Relaxed point defects in Ta3Ru5B2 (P4/mbm)

Each is one defect in a periodic cell, named by the atoms that it adds and removes. Nearby atoms may have rearranged, and its site needn't be the most stable one. Unless it was free, the lattice is the bulk crystal's, which may come from another functional.

One interstitial B atom (B17Ru40Ta24), relaxed in r2SCAN with the lattice free:
81
Lattice="9.4828 -0.0421 5.9802 -0.0421 9.4038 5.9801 0.0421 -9.4038 5.9801" pbc="T T T"
Ta 0.008 -0.02 2.978
Ta 3.024 1.597 3.005
B 1.064 3.561 2.991
Ru 4.07 -2.692 4.486
Ru 2.093 -0.68 4.464
Ru 4.753 -0.038 4.479
Ru 0.67 2.034 4.475
Ru 2.627 4.022 4.473
Ta 1.65 -3.032 5.931
B 1.106 -5.842 5.972
Ta 4.764 -4.748 5.997
Ta 6.412 -1.717 6.004
B 3.606 -1.176 5.971
Ta 0.034 -0.031 5.969
B 5.901 1.088 5.974
Ta 3.073 1.634 5.981
B 1.134 3.55 5.973
Ta 4.711 4.646 5.96
Ta 1.652 6.337 6.02
Ta -0.034 9.384 5.985
Ru 0.682 -7.353 7.472
B 3.946 -6.393 7.472
Ru 2.471 -5.154 7.472
Ru 6.843 -4.083 7.472
Ru 4.07 -2.68 7.472
Ru 8.831 -2.112 7.472
Ru 2.088 -0.696 7.472
Ru 4.743 -0.038 7.472
Ru 7.405 0.606 7.472
Ru 0.677 2.026 7.472
Ru 5.39 2.603 7.472
Ru 2.653 3.996 7.472
Ru 4.029 6.716 7.472
Ru 2.061 8.729 7.472
Ta 4.764 -4.748 8.946
Ta 6.412 -1.717 8.94
Ta 7.776 2.991 8.922
Ta 1.652 6.337 8.923
B 8.341 -3.621 8.964
Ta 1.65 -3.032 9.012
B 3.606 -1.176 8.973
Ta 0.034 -0.031 8.974
B 5.901 1.088 8.97
Ta 3.073 1.634 8.962
B 1.134 3.55 8.97
Ta 4.711 4.646 8.983
B 8.271 5.792 8.974
Ta 6.389 7.693 8.988
B 3.579 8.224 8.96
Ru 5.491 -6.81 10.449
Ru 8.823 -2.108 10.45
Ru 7.435 0.595 10.446
Ru 7.477 -8.809 10.477
Ru 9.495 -4.75 10.459
Ru 6.823 -4.081 10.452
Ru 4.07 -2.692 10.457
Ru 2.093 -0.68 10.48
Ru 4.753 -0.038 10.464
Ru 0.67 2.034 10.469
Ru 5.449 2.594 10.475
Ru 2.627 4.022 10.47
Ru 9.453 4.653 10.465
Ru 6.781 5.322 10.471
Ru 8.781 7.296 10.474
B 8.313 -3.611 11.949
Ta 6.431 -1.711 11.935
B 5.977 1.029 11.95
Ta 3.024 1.597 11.938
Ta 7.877 2.959 11.906
Ta 7.818 -6.413 12.001
B 3.621 -1.18 11.963
B 8.299 5.783 11.959
Ru 9.377 -4.759 13.452
Ru 6.778 -4.04 13.452
Ru 8.836 -2.12 13.452
Ru 4.792 -0.048 13.452
Ru 7.501 0.498 13.452
Ru 5.763 2.528 13.452
Ru 9.461 4.633 13.452
B 5.977 1.029 14.954
Ta 7.877 2.959 14.997
